Relaxed structures from a DFT study of an adlayer of CH3 on Si-terminated HfSi(210) (axes b < c < a)

They can include metastable forms and reference structures, such as a clean host or a free molecule. Learned potentials proposed many of the starting structures, and made any amorphous part.

A slab (C6H18Hf24Si24), relaxed in rev-vdW-DF2 with the first 20 atoms held:
72
Lattice="11.48 0 0 -4.7718 9.3161 0 0 0 22.5" pbc="T T F"
Si 0.788 1.233 6
Si 4.815 4.577 6
Si -1.598 5.891 6
Si 2.429 9.235 6
Hf 9.566 1.217 6.156
Hf 3.223 2.393 6.156
Hf 7.18 5.875 6.156
Hf 0.837 7.051 6.156
Hf 6.514 2.595 6.669
Hf 0.172 3.771 6.669
Hf 4.129 7.253 6.669
Hf -2.214 8.428 6.669
Si 4.923 0.411 6.825
Si 8.95 3.754 6.825
Si 2.537 5.069 6.825
Si 6.564 8.412 6.825
Si 2.329 3.303 8.543
Si 7.395 4.618 8.543
Si -0.057 7.961 8.543
Si 5.009 9.276 8.543
Hf 4.705 4.608 8.731
Hf -1.636 5.786 8.74
Hf 0.728 1.122 8.756
Hf 2.309 9.256 8.754
Hf 1.643 5.987 9.196
Hf 6.783 7.141 9.194
Hf 4.045 1.341 9.255
Hf 9.191 2.498 9.285
Si 6.482 2.503 9.389
Si 0.076 3.783 9.376
Si 4.083 7.174 9.392
Si -2.317 8.458 9.395
Hf 2.25 3.296 11.158
Si 4.955 3.323 11.234
Hf 7.339 4.578 11.153
Si -2.635 6.768 11.179
Hf -0.177 7.881 11.236
Si 2.521 7.887 11.221
Hf 4.88 9.22 11.241
Si -0.146 2.077 11.262
Hf 6.819 1.2 11.733
Hf -0.791 4.863 11.699
Hf 1.549 0.101 11.895
Si 1.703 5.77 11.908
Hf 4.364 5.853 11.888
Si 6.635 7.226 11.984
Si 4.036 1.176 12.115
Si 9.055 2.729 12.094
C -0.666 6.62 13.432
C 8.299 0.274 13.46
H -0.536 7.738 13.452
H 4.533 9.081 13.483
C 4.964 1.421 13.826
C -1.625 3.187 13.819
H -0.882 4.028 13.845
H 6.083 1.502 13.865
H -1.673 6.489 13.866
H 2.851 8.815 13.864
C 1.59 0.296 14.148
C 4.393 5.732 14.146
H 8.407 1.06 14.225
H -1.061 2.335 14.227
H 0.085 6.257 14.153
H 4.619 2.366 14.27
H 0.55 0.2 14.512
H 4.707 0.583 14.491
H 9.056 3.486 14.515
H 3.682 4.976 14.523
H 5.394 5.48 14.538
H 1.998 1.233 14.562
H 4.104 6.699 14.601
H -2.616 8.777 14.603

A slab (C6H18Hf24Si24), relaxed in rev-vdW-DF2 with the first 20 atoms held:
72
Lattice="11.48 0 0 -4.7718 9.3161 0 0 0 22.5" pbc="T T F"
Si 0.788 1.233 6
Si 4.815 4.577 6
Si -1.598 5.891 6
Si 2.429 9.235 6
Hf 9.566 1.217 6.156
Hf 3.223 2.393 6.156
Hf 7.18 5.875 6.156
Hf 0.837 7.051 6.156
Hf 6.514 2.595 6.669
Hf 0.172 3.771 6.669
Hf 4.129 7.253 6.669
Hf -2.214 8.428 6.669
Si 4.923 0.411 6.825
Si 8.95 3.754 6.825
Si 2.537 5.069 6.825
Si 6.564 8.412 6.825
Si 2.329 3.303 8.543
Si 7.395 4.618 8.543
Si -0.057 7.961 8.543
Si 5.009 9.276 8.543
Hf 0.73 1.129 8.748
Hf 4.691 4.625 8.709
Hf -1.648 5.785 8.734
Hf 2.303 9.295 8.736
Hf 4.04 1.38 9.2
Hf 1.644 6.011 9.181
Hf 9.176 2.465 9.254
Hf 6.817 7.136 9.285
Si 6.465 2.542 9.391
Si 0.049 3.795 9.397
Si 4.1 7.174 9.389
Si -2.301 8.476 9.4
Hf 2.262 3.452 11.141
Hf 7.405 4.6 11.2
Si -2.434 6.827 11.226
Si 2.655 7.963 11.17
Hf 5.019 9.225 11.186
Si -0.099 2.139 11.27
Si 4.991 3.395 11.269
Hf -0.058 8.161 11.251
Hf 6.69 1.19 11.73
Hf 1.6 0.166 11.87
Si 3.913 1.418 11.93
Hf -0.787 4.803 11.86
Hf 4.303 5.9 11.909
Si 1.584 5.974 11.939
Si 9.023 2.594 11.983
Si 6.71 7.242 12.055
H 9.62 0.28 13.392
C 9.011 1.232 13.432
H 7.325 4.961 13.437
C 1.074 9.051 13.456
C 7.19 6.075 13.573
H 0.172 8.405 13.6
H 8.023 0.948 13.849
H 1.907 8.478 13.899
H 8.141 6.439 13.985
C 1.445 0.111 14.128
H 5.609 0.598 14.116
C -0.882 4.668 14.119
C 4.041 5.665 14.143
H 9.511 1.797 14.237
H 6.409 6.152 14.338
H 1.509 1.161 14.473
H -0.086 3.993 14.486
H 4.761 4.909 14.51
H 3.049 5.347 14.495
H -0.658 5.666 14.542
H -1.832 4.332 14.566
H -2.455 8.904 14.564
H -4.231 8.989 14.579
H 4.271 6.621 14.654

A slab (C8H24Hf24Si24), relaxed in rev-vdW-DF2 with the first 20 atoms held:
80
Lattice="11.48 0 0 -4.7718 9.3161 0 0 0 22.5" pbc="T T F"
Si 0.788 1.233 6
Si 4.815 4.577 6
Si -1.598 5.891 6
Si 2.429 9.235 6
Hf 9.566 1.217 6.156
Hf 3.223 2.393 6.156
Hf 7.18 5.875 6.156
Hf 0.837 7.051 6.156
Hf 6.514 2.595 6.669
Hf 0.172 3.771 6.669
Hf 4.129 7.253 6.669
Hf -2.214 8.428 6.669
Si 4.923 0.411 6.825
Si 8.95 3.754 6.825
Si 2.537 5.069 6.825
Si 6.564 8.412 6.825
Si 2.329 3.303 8.543
Si 7.395 4.618 8.543
Si -0.057 7.961 8.543
Si 5.009 9.276 8.543
Hf 0.738 1.114 8.735
Hf 4.692 4.606 8.731
Hf -1.648 5.772 8.735
Hf 2.306 9.264 8.731
Hf 4.024 1.317 9.248
Hf 9.161 2.495 9.25
Hf 1.638 5.975 9.248
Hf 6.775 7.153 9.25
Si 6.461 2.505 9.364
Si 0.067 3.778 9.359
Si 4.075 7.163 9.364
Si -2.319 8.436 9.36
Si -0.253 2.08 11.151
Hf 2.203 3.168 11.221
Si 4.892 3.233 11.151
Hf 7.211 4.599 11.219
Si -2.638 6.738 11.151
Hf -0.183 7.826 11.221
Si 2.507 7.891 11.151
Hf 4.825 9.257 11.219
Hf 1.583 0.186 11.69
Hf 6.817 1.174 11.693
Hf -0.802 4.844 11.69
Hf 4.431 5.832 11.693
Si 4.148 1.016 12.06
Si 8.986 2.779 12.058
Si 1.762 5.674 12.06
Si 6.6 7.437 12.058
C 8.283 0.351 13.449
C 5.898 5.011 13.45
C 1.773 1.857 13.45
H 1.831 2.982 13.471
H 6.858 4.42 13.469
C -0.613 6.514 13.451
H -0.552 7.64 13.471
H 4.469 9.073 13.469
C 4.979 1.442 13.783
H 6.083 1.649 13.808
H 0.764 1.657 13.849
C 9.824 3.187 13.781
H -0.844 3.963 13.806
H 5.16 4.295 13.85
C 2.594 6.099 13.783
H 3.698 6.304 13.808
C 7.439 7.846 13.781
H -3.228 8.622 13.805
H 2.771 8.954 13.849
H -1.623 6.316 13.85
H 8.438 1.131 14.209
H 2.501 1.536 14.21
H -1.165 2.3 14.206
H 4.545 2.355 14.213
H 6.051 5.791 14.209
H 0.115 6.192 14.21
H -3.551 6.959 14.206
H 2.161 7.013 14.213
H 4.819 0.598 14.473
H 9.046 3.545 14.474
H 2.431 5.255 14.473
H 6.662 8.205 14.473

A slab (C8H24Hf24Si24), relaxed in rev-vdW-DF2 with the first 20 atoms held:
80
Lattice="11.48 0 0 -4.7718 9.3161 0 0 0 22.5" pbc="T T F"
Si 0.788 1.233 6
Si 4.815 4.577 6
Si -1.598 5.891 6
Si 2.429 9.235 6
Hf 9.566 1.217 6.156
Hf 3.223 2.393 6.156
Hf 7.18 5.875 6.156
Hf 0.837 7.051 6.156
Hf 6.514 2.595 6.669
Hf 0.172 3.771 6.669
Hf 4.129 7.253 6.669
Hf -2.214 8.428 6.669
Si 4.923 0.411 6.825
Si 8.95 3.754 6.825
Si 2.537 5.069 6.825
Si 6.564 8.412 6.825
Si 2.329 3.303 8.543
Si 7.395 4.618 8.543
Si -0.057 7.961 8.543
Si 5.009 9.276 8.543
Hf 0.752 1.104 8.721
Hf 4.69 4.63 8.716
Hf -1.634 5.763 8.721
Hf 2.304 9.288 8.716
Hf 4.019 1.363 9.256
Hf 9.195 2.462 9.26
Hf 1.633 6.021 9.256
Hf 6.809 7.12 9.261
Si 6.473 2.52 9.389
Si 0.082 3.783 9.384
Si 4.087 7.178 9.389
Si -2.304 8.441 9.384
Si -0.067 2.095 11.192
Hf 2.279 3.391 11.182
Si 5.009 3.379 11.187
Hf 7.432 4.535 11.184
Si -2.453 6.753 11.192
Hf -0.107 8.049 11.182
Si 2.623 8.037 11.187
Hf 5.046 9.193 11.184
Hf 1.578 0.08 11.819
Hf 6.722 1.236 11.822
Hf -0.808 4.738 11.819
Hf 4.337 5.894 11.822
Si 4.004 1.272 12.032
Si 9.11 2.513 12.026
Si 1.618 5.929 12.033
Si 6.725 7.171 12.027
H 9.691 0.232 13.427
H 2.501 3.085 13.427
H 7.305 4.891 13.428
H 0.115 7.742 13.427
C 9.572 1.349 13.553
C 3.334 2.332 13.557
C 7.188 6.007 13.555
C 0.948 6.991 13.558
H 10.525 1.706 13.96
H 4.182 2.895 13.964
H 8.142 6.363 13.96
H 1.796 7.554 13.965
C 6.392 1.111 14.073
C -1.111 4.547 14.07
C 4.006 5.768 14.072
C -3.497 9.205 14.069
H 8.794 1.448 14.321
H 2.956 1.647 14.325
H 6.411 6.107 14.323
H 0.569 6.305 14.326
H 7.133 0.36 14.412
H 1.106 0.93 14.411
H 4.749 5.016 14.408
H -1.281 5.588 14.411
H 5.43 0.788 14.496
H -1.938 3.958 14.492
H 3.045 5.444 14.496
H -4.324 8.616 14.492
H 6.656 2.071 14.557
H -0.179 4.194 14.551
H 4.272 6.727 14.558
H -2.564 8.852 14.55

A slab (C8H24Hf24Si24), relaxed in rev-vdW-DF2 with the first 20 atoms held:
80
Lattice="11.48 0 0 -4.7718 9.3161 0 0 0 22.5" pbc="T T F"
Si 0.788 1.233 6
Si 4.815 4.577 6
Si -1.598 5.891 6
Si 2.429 9.235 6
Hf 9.566 1.217 6.156
Hf 3.223 2.393 6.156
Hf 7.18 5.875 6.156
Hf 0.837 7.051 6.156
Hf 6.514 2.595 6.669
Hf 0.172 3.771 6.669
Hf 4.129 7.253 6.669
Hf -2.214 8.428 6.669
Si 4.923 0.411 6.825
Si 8.95 3.754 6.825
Si 2.537 5.069 6.825
Si 6.564 8.412 6.825
Si 2.329 3.303 8.543
Si 7.395 4.618 8.543
Si -0.057 7.961 8.543
Si 5.009 9.276 8.543
Hf 0.752 1.105 8.721
Hf 4.69 4.63 8.716
Hf -1.634 5.763 8.721
Hf 2.304 9.289 8.716
Hf 4.02 1.364 9.256
Hf 9.195 2.462 9.26
Hf 1.634 6.022 9.256
Hf 6.81 7.12 9.26
Si 6.474 2.52 9.389
Si 0.083 3.783 9.384
Si 4.088 7.178 9.389
Si -2.303 8.441 9.384
Si -0.065 2.096 11.191
Hf 2.28 3.393 11.182
Si 5.011 3.38 11.186
Hf 7.434 4.535 11.184
Si -2.451 6.754 11.191
Si 2.626 8.038 11.186
Hf -0.106 8.051 11.182
Hf 5.048 9.193 11.184
Hf 1.58 0.08 11.819
Hf 6.724 1.237 11.822
Hf -0.806 4.738 11.819
Hf 4.339 5.895 11.822
Si 4.006 1.274 12.033
Si 9.113 2.512 12.027
Si 1.62 5.932 12.034
Si 6.728 7.17 12.028
H 9.699 0.232 13.426
H 2.507 3.092 13.426
H 7.315 4.891 13.427
H 0.122 7.75 13.427
C 9.579 1.348 13.553
C 3.339 2.339 13.557
C 7.196 6.007 13.554
C 0.955 6.997 13.558
H 10.534 1.705 13.958
H 4.189 2.902 13.962
H 8.151 6.365 13.958
H 1.804 7.561 13.962
C 6.395 1.115 14.073
C -1.103 4.547 14.07
C 4.011 5.773 14.074
C -3.49 9.206 14.07
H 8.804 1.445 14.323
H 2.96 1.656 14.327
H 6.421 6.105 14.324
H 0.577 6.314 14.329
H 7.14 0.37 14.417
H 1.119 0.93 14.416
H 4.757 5.029 14.417
H -1.265 5.587 14.417
H 5.434 0.789 14.497
H -1.931 3.961 14.494
H -0.171 4.187 14.546
H 3.05 5.446 14.497
H -4.319 8.619 14.493
H -2.558 8.846 14.547
H 6.653 2.079 14.552
H 4.268 6.737 14.554

A slab (C8H24Hf24Si24), relaxed in rev-vdW-DF2 with the first 20 atoms held:
80
Lattice="11.48 0 0 -4.7718 9.3161 0 0 0 22.5" pbc="T T F"
Si 0.788 1.233 6
Si 4.815 4.577 6
Si -1.598 5.891 6
Si 2.429 9.235 6
Hf 9.566 1.217 6.156
Hf 3.223 2.393 6.156
Hf 7.18 5.875 6.156
Hf 0.837 7.051 6.156
Hf 6.514 2.595 6.669
Hf 0.172 3.771 6.669
Hf 4.129 7.253 6.669
Hf -2.214 8.428 6.669
Si 4.923 0.411 6.825
Si 8.95 3.754 6.825
Si 2.537 5.069 6.825
Si 6.564 8.412 6.825
Si 2.329 3.303 8.543
Si 7.395 4.618 8.543
Si -0.057 7.961 8.543
Si 5.009 9.276 8.543
Hf 0.746 1.113 8.741
Hf 4.693 4.621 8.743
Hf -1.644 5.769 8.724
Hf 2.311 9.299 8.672
Hf 4.025 1.351 9.196
Hf 1.634 6.025 9.238
Hf 9.206 2.49 9.276
Hf 6.796 7.119 9.256
Si 6.49 2.514 9.378
Si 0.091 3.8 9.404
Si 4.089 7.159 9.377
Si -2.321 8.444 9.386
Hf 7.452 4.523 11.148
Hf -0.127 8.115 11.14
Si 2.561 8.075 11.062
Si -0.07 2.095 11.238
Si 5.033 3.31 11.182
Si -2.418 6.76 11.209
Hf 2.305 3.477 11.272
Hf 5.043 9.121 11.264
Hf 6.705 1.242 11.843
Hf 4.368 5.911 11.762
Hf 1.624 0.117 11.86
Hf -0.81 4.766 11.868
Si 3.991 1.304 11.973
Si 1.588 6.058 11.993
Si 6.848 7.173 11.971
Si 9.094 2.491 12.163
H 7.304 4.846 13.33
C 6.731 5.815 13.398
C 4.606 7.87 13.361
H 4.062 8.84 13.405
H 2.694 3.664 13.524
C 3.486 4.465 13.52
H 0.176 7.772 13.465
C 1.061 7.09 13.581
H 5.728 5.54 13.779
H 3.833 7.185 13.769
H 4.358 3.936 13.947
H 1.879 7.73 13.925
C 9.811 2.141 13.951
C -1.327 5.184 14.047
H 9.955 1.069 14.136
C 6.704 1.169 14.115
H -0.699 2.631 14.106
H 5.422 7.9 14.097
C -3.233 9.269 14.126
H -1.456 6.263 14.236
H 7.228 6.326 14.243
H 3.097 5.165 14.283
H -2.246 4.695 14.404
H 0.764 6.398 14.379
H 5.829 0.609 14.485
H 6.577 2.211 14.474
H -2.488 8.529 14.477
H 7.59 0.77 14.637
H 1.833 0.924 14.566
H -4.202 8.995 14.577
H 9.084 2.529 14.678
H -0.52 4.824 14.716

A slab (C10H30Hf24Si24), relaxed in rev-vdW-DF2 with the first 20 atoms held:
88
Lattice="11.48 0 0 -4.7718 9.3161 0 0 0 22.5" pbc="T T F"
Si 0.788 1.233 6
Si 4.815 4.577 6
Si -1.598 5.891 6
Si 2.429 9.235 6
Hf 9.566 1.217 6.156
Hf 3.223 2.393 6.156
Hf 7.18 5.875 6.156
Hf 0.837 7.051 6.156
Hf 6.514 2.595 6.669
Hf 0.172 3.771 6.669
Hf 4.129 7.253 6.669
Hf -2.214 8.428 6.669
Si 4.923 0.411 6.825
Si 8.95 3.754 6.825
Si 2.537 5.069 6.825
Si 6.564 8.412 6.825
Si 2.329 3.303 8.543
Si 7.395 4.618 8.543
Si -0.057 7.961 8.543
Si 5.009 9.276 8.543
Hf 0.783 1.096 8.708
Hf 4.696 4.641 8.712
Hf -1.637 5.756 8.738
Hf 2.314 9.31 8.688
Hf 4.059 1.336 9.229
Hf 9.199 2.482 9.227
Hf 1.621 6.022 9.248
Si 6.479 2.518 9.343
Hf 6.806 7.132 9.288
Si 0.079 3.79 9.397
Si 4.093 7.156 9.406
Si -2.295 8.422 9.376
Si -0.073 1.977 11.121
Si 4.879 3.405 11.107
Hf -0.12 8.05 11.131
Si 2.557 8.153 11.082
Hf 2.23 3.438 11.249
Hf 7.464 4.407 11.207
Hf 5.091 9.078 11.236
Si -2.424 6.654 11.253
Hf 6.725 1.403 11.701
Hf 1.664 0.07 11.801
Hf -0.679 4.688 11.901
Hf 4.387 5.955 11.891
Si 4.002 1.317 12.041
Si 1.724 6.123 12
Si 9.293 2.381 12.125
Si 6.912 7.075 12.188
C 6.926 3.267 13.337
C 4.474 8.172 13.343
H 1.99 3.022 13.373
C 1.122 3.736 13.395
H 7.567 4.181 13.425
H 0.092 7.687 13.419
C 1.014 7.061 13.561
H 3.528 8.66 13.619
C 4.99 1.135 13.746
H 5.934 3.567 13.684
H 5.307 8.784 13.736
H 6.057 0.791 13.799
H 0.335 3.118 13.84
H 4.514 7.252 13.946
C 9.615 2.005 14.024
H 1.797 7.72 13.956
C 1.696 0.302 14.076
H 10.613 1.561 14.133
H 7.361 2.64 14.128
H 3.841 4.072 14.143
H 1.408 4.492 14.133
C 4.082 5.143 14.069
C -1.366 5.221 14.062
C 7.133 6.773 14.102
H 4.439 0.314 14.224
H -1.426 6.314 14.188
H -2.368 4.857 14.328
H 0.712 6.351 14.339
H -3.291 6.912 14.342
H 8.888 1.282 14.417
H 4.907 2.027 14.382
H 6.834 5.765 14.403
H 0.706 0.147 14.54
H 2.068 1.266 14.462
H -2.42 8.837 14.508
H 9.563 2.921 14.622
H 3.277 5.669 14.615
H 4.991 5.301 14.678
H 6.548 7.498 14.679
H -0.687 4.848 14.849

A slab (C10H30Hf24Si24), relaxed in rev-vdW-DF2 with the first 20 atoms held:
88
Lattice="11.48 0 0 -4.7718 9.3161 0 0 0 22.5" pbc="T T F"
Si 0.788 1.233 6
Si 4.815 4.577 6
Si -1.598 5.891 6
Si 2.429 9.235 6
Hf 9.566 1.217 6.156
Hf 3.223 2.393 6.156
Hf 7.18 5.875 6.156
Hf 0.837 7.051 6.156
Hf 6.514 2.595 6.669
Hf 0.172 3.771 6.669
Hf 4.129 7.253 6.669
Hf -2.214 8.428 6.669
Si 4.923 0.411 6.825
Si 8.95 3.754 6.825
Si 2.537 5.069 6.825
Si 6.564 8.412 6.825
Si 2.329 3.303 8.543
Si 7.395 4.618 8.543
Si -0.057 7.961 8.543
Si 5.009 9.276 8.543
Hf 0.763 1.106 8.717
Hf 4.689 4.619 8.749
Hf -1.631 5.763 8.716
Hf 2.314 9.308 8.681
Hf 9.194 2.485 9.244
Hf 6.808 7.117 9.228
Hf 4.041 1.364 9.26
Hf 1.627 6.017 9.265
Si 6.479 2.529 9.392
Si 0.069 3.798 9.398
Si 4.096 7.147 9.405
Si -2.298 8.445 9.378
Si -0.131 2.026 11.138
Si 2.603 8.12 11.075
Hf 2.212 3.454 11.24
Hf 7.463 4.515 11.152
Si -2.372 6.732 11.191
Hf -0.092 8.123 11.152
Hf 5.085 9.105 11.228
Si 4.957 3.412 11.272
Hf 1.609 0.087 11.799
Hf 6.758 1.282 11.803
Hf -0.726 4.752 11.879
Si 6.908 7.153 11.917
Hf 4.413 6.021 11.967
Si 1.724 6.139 12.002
Si 4.004 1.293 12.203
Si 9.142 2.516 12.211
H 1.71 2.911 13.308
C 1.095 3.846 13.332
H 7.388 4.84 13.28
C 6.808 5.807 13.33
H 0.079 7.785 13.363
C 4.728 8.089 13.412
H 4.853 9.203 13.372
C 0.968 7.106 13.515
H 5.813 5.521 13.722
H 0.157 3.469 13.76
H 1.753 7.742 13.934
H 3.747 7.955 13.878
C 6.837 0.946 14.043
C -1.479 5.42 13.998
H -0.74 1.69 14.052
C 3.963 1.826 14.083
C 9.771 2.206 14.05
H 1.544 4.5 14.087
H -1.705 6.498 14.057
H 5.482 7.78 14.145
C -3.35 9.201 14.06
C 3.821 5.483 14.218
H 7.301 6.324 14.171
H 7.714 0.357 14.348
H 4.81 2.478 14.318
H -2.406 4.91 14.293
H 0.611 6.412 14.281
H 5.965 0.413 14.443
H 3.039 2.327 14.384
H 3.793 4.399 14.392
H 1.467 0.901 14.498
H 2.849 5.877 14.548
H -4.25 8.732 14.486
H -2.479 8.652 14.463
H 9.043 1.573 14.566
H 6.895 1.907 14.586
H 9.85 3.139 14.616
H 4.047 0.902 14.671
H -0.762 5.2 14.812
H 4.532 5.902 14.954

A slab (C10H30Hf24Si24), relaxed in rev-vdW-DF2 with the first 20 atoms held:
88
Lattice="11.48 0 0 -4.7718 9.3161 0 0 0 22.5" pbc="T T F"
Si 0.788 1.233 6
Si 4.815 4.577 6
Si -1.598 5.891 6
Si 2.429 9.235 6
Hf 9.566 1.217 6.156
Hf 3.223 2.393 6.156
Hf 7.18 5.875 6.156
Hf 0.837 7.051 6.156
Hf 6.514 2.595 6.669
Hf 0.172 3.771 6.669
Hf 4.129 7.253 6.669
Hf -2.214 8.428 6.669
Si 4.923 0.411 6.825
Si 8.95 3.754 6.825
Si 2.537 5.069 6.825
Si 6.564 8.412 6.825
Si 2.329 3.303 8.543
Si 7.395 4.618 8.543
Si -0.057 7.961 8.543
Si 5.009 9.276 8.543
Hf 0.779 1.104 8.682
Hf 4.698 4.64 8.716
Hf 2.308 9.291 8.715
Hf -1.644 5.765 8.764
Hf 4.043 1.356 9.232
Hf 9.193 2.457 9.249
Hf 1.629 6.023 9.225
Hf 6.822 7.131 9.274
Si 6.488 2.493 9.415
Si 0.067 3.806 9.396
Si 4.09 7.184 9.389
Si -2.291 8.441 9.381
Si -0.012 2.032 11.072
Si 4.9 3.377 11.14
Hf -0.102 8.088 11.143
Hf 5.115 9.169 11.149
Hf 2.231 3.47 11.219
Si 2.65 8.143 11.201
Hf 7.454 4.434 11.259
Si -2.463 6.693 11.283
Hf 1.645 0.088 11.792
Hf 4.35 5.921 11.817
Si 1.707 6.101 11.917
Hf 6.783 1.339 11.954
Si 9.344 2.461 11.984
Hf -0.659 4.726 11.961
Si 4.025 1.307 12.182
Si 6.728 7.18 12.191
C 0.557 6.792 13.336
H 0.093 7.82 13.281
H 9.769 0.188 13.37
H 2.163 3.197 13.35
C 7.036 3.473 13.4
C 1.183 3.74 13.408
C 9.711 1.306 13.518
H 7.692 4.377 13.457
H -0.245 6.141 13.736
H 6.052 3.768 13.781
H -0.8 1.604 13.931
H 0.52 3.008 13.877
C 6.932 0.269 14.03
C 1.569 0.358 14.039
C 4.32 1.809 14.048
H 1.374 4.531 14.143
C 3.997 5.899 14.06
C 7.033 6.876 14.095
H 2.899 8.768 14.065
H 7.503 2.837 14.163
C -1.46 4.596 14.216
H 1.27 6.904 14.171
H 8.945 1.411 14.29
H 5.354 2.018 14.317
H 3.717 2.689 14.312
H 1.196 9.135 14.303
H 0.57 0.105 14.427
H 1.806 1.36 14.421
H -2.191 5.391 14.436
H 6.758 5.868 14.416
H -3.4 7.067 14.352
H 9.532 3.656 14.504
H 4.801 5.252 14.466
H 3.064 5.513 14.495
H 4.161 6.904 14.488
H -2.497 8.976 14.526
H 3.995 0.951 14.65
H 6.4 7.591 14.637
H 7.167 0.942 14.877
H -0.641 4.718 14.948

A slab (C10H30Hf24Si24), relaxed in rev-vdW-DF2 with the first 20 atoms held:
88
Lattice="11.48 0 0 -4.7718 9.3161 0 0 0 22.5" pbc="T T F"
Si 0.788 1.233 6
Si 4.815 4.577 6
Si -1.598 5.891 6
Si 2.429 9.235 6
Hf 9.566 1.217 6.156
Hf 3.223 2.393 6.156
Hf 7.18 5.875 6.156
Hf 0.837 7.051 6.156
Hf 6.514 2.595 6.669
Hf 0.172 3.771 6.669
Hf 4.129 7.253 6.669
Hf -2.214 8.428 6.669
Si 4.923 0.411 6.825
Si 8.95 3.754 6.825
Si 2.537 5.069 6.825
Si 6.564 8.412 6.825
Si 2.329 3.303 8.543
Si 7.395 4.618 8.543
Si -0.057 7.961 8.543
Si 5.009 9.276 8.543
Hf 0.776 1.102 8.683
Hf 4.699 4.636 8.711
Hf 2.307 9.288 8.712
Hf -1.643 5.767 8.761
Hf 4.035 1.355 9.236
Hf 1.628 6.018 9.225
Hf 9.184 2.46 9.273
Hf 6.825 7.139 9.27
Si 6.477 2.497 9.402
Si 0.063 3.803 9.401
Si 4.094 7.179 9.381
Si -2.29 8.442 9.386
Si -0.011 2.031 11.077
Si 4.914 3.366 11.138
Hf 2.232 3.47 11.222
Hf 7.444 4.441 11.245
Hf -0.106 8.084 11.152
Si 2.655 8.112 11.184
Hf 5.112 9.165 11.152
Si -2.459 6.688 11.281
Hf 1.637 0.082 11.799
Hf 4.36 5.912 11.803
Hf 6.785 1.295 11.881
Si 1.71 6.088 11.921
Si 9.344 2.475 12
Hf -0.668 4.724 11.966
Si 4.032 1.296 12.216
Si 6.735 7.165 12.194
C 7.106 3.302 13.328
H 6.687 4.34 13.307
C 0.557 6.795 13.332
H 0.117 7.833 13.282
H 9.711 0.174 13.361
H 2.181 3.236 13.368
C 1.201 3.78 13.411
C 9.685 1.293 13.511
H -0.261 6.158 13.721
H 6.263 2.747 13.76
H 10.66 1.556 13.932
H 0.522 3.059 13.876
C 1.402 0.339 14.039
C 6.887 0.289 13.999
C 4.136 1.981 14.059
H 4.298 3.067 14.063
H 7.902 3.298 14.081
H 1.389 4.572 14.146
C 4.087 5.89 14.063
C 7.15 6.811 14.071
H 2.857 8.792 14.055
C -1.447 4.558 14.222
H 1.264 6.887 14.176
H 1.43 1.398 14.336
H 8.912 1.414 14.277
H -3.306 7.12 14.304
H 1.16 9.152 14.296
H -2.341 5.17 14.401
H 7.021 5.767 14.367
H -4.31 9.256 14.44
H -1.696 3.539 14.55
H 4.943 5.343 14.502
H 3.186 5.425 14.491
H 4.139 6.919 14.464
H 4.93 1.489 14.629
H 3.191 1.772 14.567
H -2.553 9.149 14.587
H 6.448 7.414 14.664
H 7.13 0.999 14.811
H -0.688 4.886 14.955

A slab (C11H33Hf24Si24), relaxed in rev-vdW-DF2 with the first 20 atoms held:
92
Lattice="11.48 0 0 -4.7718 9.3161 0 0 0 22.5" pbc="T T F"
Si 0.788 1.233 6
Si 4.815 4.577 6
Si -1.598 5.891 6
Si 2.429 9.235 6
Hf 9.566 1.217 6.156
Hf 3.223 2.393 6.156
Hf 7.18 5.875 6.156
Hf 0.837 7.051 6.156
Hf 6.514 2.595 6.669
Hf 0.172 3.771 6.669
Hf 4.129 7.253 6.669
Hf -2.214 8.428 6.669
Si 4.923 0.411 6.825
Si 8.95 3.754 6.825
Si 2.537 5.069 6.825
Si 6.564 8.412 6.825
Si 2.329 3.303 8.543
Si 7.395 4.618 8.543
Si -0.057 7.961 8.543
Si 5.009 9.276 8.543
Hf 0.775 1.098 8.699
Hf 4.702 4.626 8.718
Hf -1.636 5.758 8.735
Hf 2.315 9.303 8.688
Hf 4.034 1.345 9.234
Hf 1.626 6.015 9.237
Hf 9.179 2.494 9.284
Hf 6.811 7.148 9.322
Si 6.476 2.496 9.408
Si 0.068 3.793 9.385
Si 4.096 7.157 9.377
Si -2.291 8.434 9.381
Si -0.058 2.009 11.104
Si 2.6 8.117 11.073
Si 4.905 3.354 11.153
Hf 2.235 3.451 11.207
Hf 7.453 4.463 11.221
Si -2.402 6.692 11.23
Hf -0.095 8.089 11.167
Hf 5.113 9.114 11.186
Hf 1.626 0.083 11.787
Hf 4.405 5.943 11.816
Hf 6.79 1.313 11.876
Hf -0.669 4.726 11.888
Si 1.748 6.089 11.964
Si 4.027 1.28 12.223
Si 9.324 2.453 12.156
Si 6.88 7.119 12.216
H 6.643 4.434 13.215
C 4.764 8.007 13.238
H 4.338 9.042 13.154
H 2.045 3.048 13.289
C 7.061 3.394 13.279
C 1.202 3.785 13.351
H 0.15 7.707 13.398
C 0.999 6.974 13.52
H 3.885 7.434 13.579
H 6.177 2.873 13.661
H 0.408 3.187 13.808
C 1.323 0.338 14.025
H -0.728 1.553 14.018
C 9.765 2.022 14.003
C 4.308 5.227 14.03
C 7.426 6.753 14.047
H 1.811 7.55 13.969
C 6.904 0.562 14.09
H 7.803 3.384 14.085
H 1.536 4.521 14.089
C -1.329 5.149 14.069
H 5.438 8.041 14.095
C 4.045 1.64 14.152
H 4.267 4.139 14.152
H -1.358 6.234 14.242
H -3.001 7.011 14.152
H -2.332 4.795 14.331
H 7.301 5.705 14.328
H 0.623 6.259 14.254
H 2.888 9.115 14.325
H 5.947 0.113 14.379
H 9.044 1.322 14.428
H 1.423 1.377 14.37
H -4.426 9.309 14.39
H 4.949 2.115 14.538
H 3.188 2.24 14.473
H 3.964 0.655 14.63
H 9.787 2.922 14.625
H 3.417 5.621 14.555
H 5.17 5.589 14.617
H -2.696 9.071 14.583
H 7.074 1.371 14.82
H -0.641 4.733 14.825
H 6.862 7.358 14.765
